Relaxed crystal structures

TiZn2Ga (P4/mmm), no spin, relaxed in r2SCAN:
{"group": "P4/mmm", "cell": {"a": 3.837, "c": 3.98}, "sites": [["Ti", "1a", 0, 0, 0], ["Ga", "1c", 0.5, 0.5, 0], ["Zn", "2e", 0, 0.5, 0.5]]}

Ti8Zn16Ga8H (Pm), no spin, relaxed in r2SCAN:
{"group": "Pm", "cell": {"a": 7.701, "b": 7.679, "c": 7.977, "beta": 90.09}, "sites": [["Ti", "2c", 0, 0.2435, 0], ["Ti", "2c", 0.0008, 0.2524, 0.5011], ["Ti", "2c", 0.5006, 0.2505, 0.5008], ["Ti", "2c", 0.5009, 0.2528, 0.0013], ["Zn", "1a", 0.0027, 0, 0.2596], ["Zn", "1a", 0.0071, 0, 0.731], ["Zn", "1a", 0.498, 0, 0.2554], ["Zn", "1a", 0.5022, 0, 0.7498], ["Zn", "1b", 0.0003, 0.5, 0.2493], ["Zn", "1b", 0.001, 0.5, 0.7528], ["Zn", "1b", 0.4998, 0.5, 0.7502], ["Zn", "1b", 0.501, 0.5, 0.2517], ["Zn", "2c", 0.2499, 0.2519, 0.2507], ["Zn", "2c", 0.2517, 0.2498, 0.751], ["Zn", "2c", 0.7496, 0.2514, 0.7501], ["Zn", "2c", 0.7511, 0.2505, 0.2519], ["Ga", "1a", 0.2535, 0, 0.499], ["Ga", "1a", 0.2612, 0, 0.0052], ["Ga", "1a", 0.7323, 0, 0.0112], ["Ga", "1a", 0.7494, 0, 0.5013], ["Ga", "1b", 0.2489, 0.5, 0.0007], ["Ga", "1b", 0.2512, 0.5, 0.5013], ["Ga", "1b", 0.7501, 0.5, 0.5008], ["Ga", "1b", 0.7524, 0.5, 0.0012], ["H", "1a", 0.9647, 0, 0.9503]]}

TiZnGa2 (P4/mmm), relaxed in BEEF-vdW:
{"group": "P4/mmm", "cell": {"a": 3.993, "c": 3.896}, "sites": [["Ti", "1a", 0, 0, 0], ["Zn", "1c", 0.5, 0.5, 0], ["Ga", "2e", 0, 0.5, 0.5]]}

TiCuGaGe (Pmmm), relaxed in r2SCAN:
{"group": "Pmmm", "cell": {"a": 4.009, "b": 3.86, "c": 3.713}, "sites": [["Ti", "1a", 0, 0, 0], ["Cu", "1f", 0.5, 0.5, 0], ["Ga", "1d", 0.5, 0, 0.5], ["Ge", "1g", 0, 0.5, 0.5]]}

TiHgGa2 (P4/mmm), relaxed in r2SCAN:
{"group": "P4/mmm", "cell": {"a": 4.136, "c": 3.951}, "sites": [["Ti", "1a", 0, 0, 0], ["Hg", "1c", 0.5, 0.5, 0], ["Ga", "2e", 0, 0.5, 0.5]]}

MnTi3Te6 (R-3), relaxed in r2SCAN:
{"group": "R-3", "cell": {"a": 6.757, "c": 19.963}, "sites": [["Mn", "3a", 0, 0, 0], ["Ti", "3b", 0, 0, 0.5], ["Ti", "6c", 0, 0, 0.1646], ["Te", "18f", 0.3406, 0.0011, 0.0834]]}

Ti9Nb9Zn17Ga37 (Immm), relaxed in r2SCAN:
{"group": "Immm", "cell": {"a": 16.782, "b": 16.783, "c": 7.73}, "sites": [["Ti", "4e", 0.1643, 0, 0], ["Ti", "2b", 0, 0.5, 0.5], ["Ti", "8n", 0.1665, 0.3331, 0], ["Ti", "4h", 0, 0.1671, 0.5], ["Nb", "4g", 0, 0.1642, 0], ["Nb", "2d", 0.5, 0, 0.5], ["Nb", "8n", 0.3331, 0.1665, 0], ["Nb", "4f", 0.3329, 0.5, 0], ["Zn", "4e", 0.3328, 0, 0], ["Zn", "4g", 0, 0.3328, 0], ["Zn", "8n", 0.3328, 0.3328, 0], ["Zn", "8n", 0.1666, 0.1666, 0], ["Zn", "4h", 0, 0.3335, 0.5], ["Zn", "4f", 0.1665, 0.5, 0], ["Zn", "2c", 0.5, 0.5, 0], ["Ga", "2a", 0, 0, 0], ["Ga", "8k", 0.25, 0.25, 0.25], ["Ga", "16o", 0.0844, 0.0846, 0.2537], ["Ga", "16o", 0.0831, 0.2502, 0.2495], ["Ga", "16o", 0.0833, 0.4166, 0.25], ["Ga", "16o", 0.2502, 0.0832, 0.2496]]}

Ti9Nb9Zn17Ga37 (Cmmm), no spin, relaxed in r2SCAN:
{"group": "Cmmm", "cell": {"a": 5.519, "b": 71.918, "c": 5.52}, "sites": [["Ti", "2a", 0, 0, 0], ["Nb", "2c", 0.5, 0, 0.5], ["Ga", "2b", 0.5, 0, 0], ["Zn", "2d", 0, 0, 0.5], ["Nb", "4i", 0, 0.0534, 0], ["Ti", "4j", 0, 0.4466, 0.5], ["Zn", "4i", 0, 0.4442, 0], ["Zn", "4j", 0, 0.0567, 0.5], ["Ti", "4i", 0, 0.3863, 0], ["Nb", "4j", 0, 0.1137, 0.5], ["Zn", "4i", 0, 0.111, 0], ["Zn", "4j", 0, 0.3886, 0.5], ["Nb", "4i", 0, 0.3332, 0], ["Ti", "4j", 0, 0.1668, 0.5], ["Zn", "4i", 0, 0.1668, 0], ["Zn", "4j", 0, 0.3332, 0.5], ["Ti", "4i", 0, 0.2801, 0], ["Nb", "4j", 0, 0.2199, 0.5], ["Zn", "4i", 0, 0.2222, 0], ["Zn", "4j", 0, 0.2773, 0.5], ["Ga", "16r", 0.2484, 0.0276, 0.2527], ["Ga", "16r", 0.2525, 0.0836, 0.2497], ["Ga", "16r", 0.25, 0.1397, 0.2494], ["Ga", "16r", 0.2507, 0.1939, 0.25], ["Ga", "8m", 0.25, 0.25, 0.2477]]}

Ti9Nb9Zn17Ga37 (C2), no spin, relaxed in r2SCAN:
{"group": "C2", "cell": {"a": 7.719, "b": 7.751, "c": 36.568, "beta": 90.01}, "sites": [["Ti", "2a", 0, 0, 0], ["Nb", "2a", 0, 0.5, 0], ["Ga", "4c", 0.25, 0.25, 0], ["Nb", "4c", 0.0001, 0, 0.1086], ["Ti", "4c", 0.0001, 0.5, 0.1082], ["Ga", "4c", 0.2501, 0.25, 0.1097], ["Ga", "4c", 0.7501, 0.25, 0.1097], ["Ti", "4c", 0.0002, -0.0001, 0.2161], ["Nb", "4c", 0.0002, 0.5, 0.2161], ["Ga", "4c", 0.2502, 0.25, 0.2214], ["Ga", "4c", 0.7502, 0.25, 0.2222], ["Ti", "4c", 0.2501, 0.25, 0.3381], ["Nb", "4c", 0.7505, 0.25, 0.338], ["Ga", "4c", 0.0003, -0.0001, 0.3323], ["Ga", "4c", 0.0003, 0.5001, 0.3315], ["Nb", "4c", 0.2472, 0.25, 0.4463], ["Ti", "4c", 0.7535, 0.25, 0.4467], ["Ga", "4c", 0.0005, -0.0042, 0.4436], ["Ga", "4c", 0.0005, 0.5042, 0.4437], ["Zn", "4c", 0, 0.2499, 0.0544], ["Zn", "4c", 0.0001, 0.7501, 0.0544], ["Ga", "4c", 0.25, 0.0001, 0.0545], ["Ga", "4c", 0.2501, 0.4999, 0.0545], ["Zn", "4c", 0, 0.25, 0.1634], ["Zn", "4c", 0.0003, 0.75, 0.1634], ["Ga", "4c", 0.2499, -0.0005, 0.1639], ["Ga", "4c", 0.2504, 0.5004, 0.1639], ["Zn", "4c", 0.0015, 0.2487, 0.277], ["Zn", "4c", -0.001, 0.7513, 0.277], ["Ga", "4c", 0.2491, 0.001, 0.2769], ["Ga", "4c", 0.2513, 0.499, 0.2769], ["Zn", "4c", 0.0001, 0.2501, 0.3908], ["Zn", "4c", 0.0004, 0.7499, 0.3907], ["Ga", "4c", 0.2508, 0.0003, 0.3901], ["Ga", "4c", 0.2498, 0.4997, 0.3901], ["Ga", "2b", 0, 0.25, 0.5], ["Zn", "2b", 0, 0.75, 0.5], ["Ga", "4c", 0.2498, 0, 0.5]]}

Ti9V9Zn17Ga37 (Immm), relaxed in r2SCAN:
{"group": "Immm", "cell": {"a": 16.559, "b": 16.568, "c": 7.72}, "sites": [["Ti", "4e", 0.1645, 0, 0], ["Ti", "2b", 0, 0.5, 0.5], ["Ti", "8n", 0.1666, 0.3335, 0], ["Ti", "4h", 0, 0.1674, 0.5], ["V", "4g", 0, 0.1638, 0], ["V", "2d", 0.5, 0, 0.5], ["V", "8n", 0.3332, 0.1664, 0], ["V", "4f", 0.3325, 0.5, 0], ["Zn", "4e", 0.3328, 0, 0], ["Zn", "4g", 0, 0.3327, 0], ["Zn", "8n", 0.3327, 0.3326, 0], ["Zn", "8n", 0.1666, 0.1668, 0], ["Zn", "4h", 0, 0.3337, 0.5], ["Zn", "4f", 0.1664, 0.5, 0], ["Zn", "2c", 0.5, 0.5, 0], ["Ga", "2a", 0, 0, 0], ["Ga", "8k", 0.25, 0.25, 0.25], ["Ga", "16o", 0.0844, 0.0844, 0.2541], ["Ga", "16o", 0.0832, 0.2503, 0.2496], ["Ga", "16o", 0.0833, 0.4167, 0.25], ["Ga", "16o", 0.2502, 0.0832, 0.2495]]}

TiNbCuZnGa4 (P4/mmm), relaxed in r2SCAN:
{"group": "P4/mmm", "cell": {"a": 3.93, "c": 7.641}, "sites": [["Ti", "1a", 0, 0, 0], ["Nb", "1b", 0, 0, 0.5], ["Zn", "1c", 0.5, 0.5, 0], ["Cu", "1d", 0.5, 0.5, 0.5], ["Ga", "4i", 0, 0.5, 0.252]]}

TiZnGa2 (P42/mmc), relaxed in r2SCAN:
{"group": "P4_2/mmc", "cell": {"a": 3.885, "c": 7.861}, "sites": [["Ti", "2e", 0, 0, 0.25], ["Ga", "2f", 0.5, 0.5, 0.25], ["Zn", "2c", 0, 0.5, 0], ["Ga", "2d", 0, 0.5, 0.5]]}

TiZnGa2 (P4/mmm), relaxed in r2SCAN:
{"group": "P4/mmm", "cell": {"a": 3.885, "c": 7.892}, "sites": [["Ti", "2g", 0, 0, 0.2594], ["Ga", "2h", 0.5, 0.5, 0.2346], ["Zn", "2f", 0, 0.5, 0], ["Ga", "2e", 0, 0.5, 0.5]]}

TiZnGa2 (Pmma), relaxed in r2SCAN:
{"group": "Pmma", "cell": {"a": 5.507, "b": 3.926, "c": 5.496}, "sites": [["Zn", "2a", 0, 0, 0], ["Ga", "2c", 0, 0, 0.5], ["Ti", "2f", 0.25, 0.5, 0.2643], ["Ga", "2f", 0.25, 0.5, 0.7683]]}
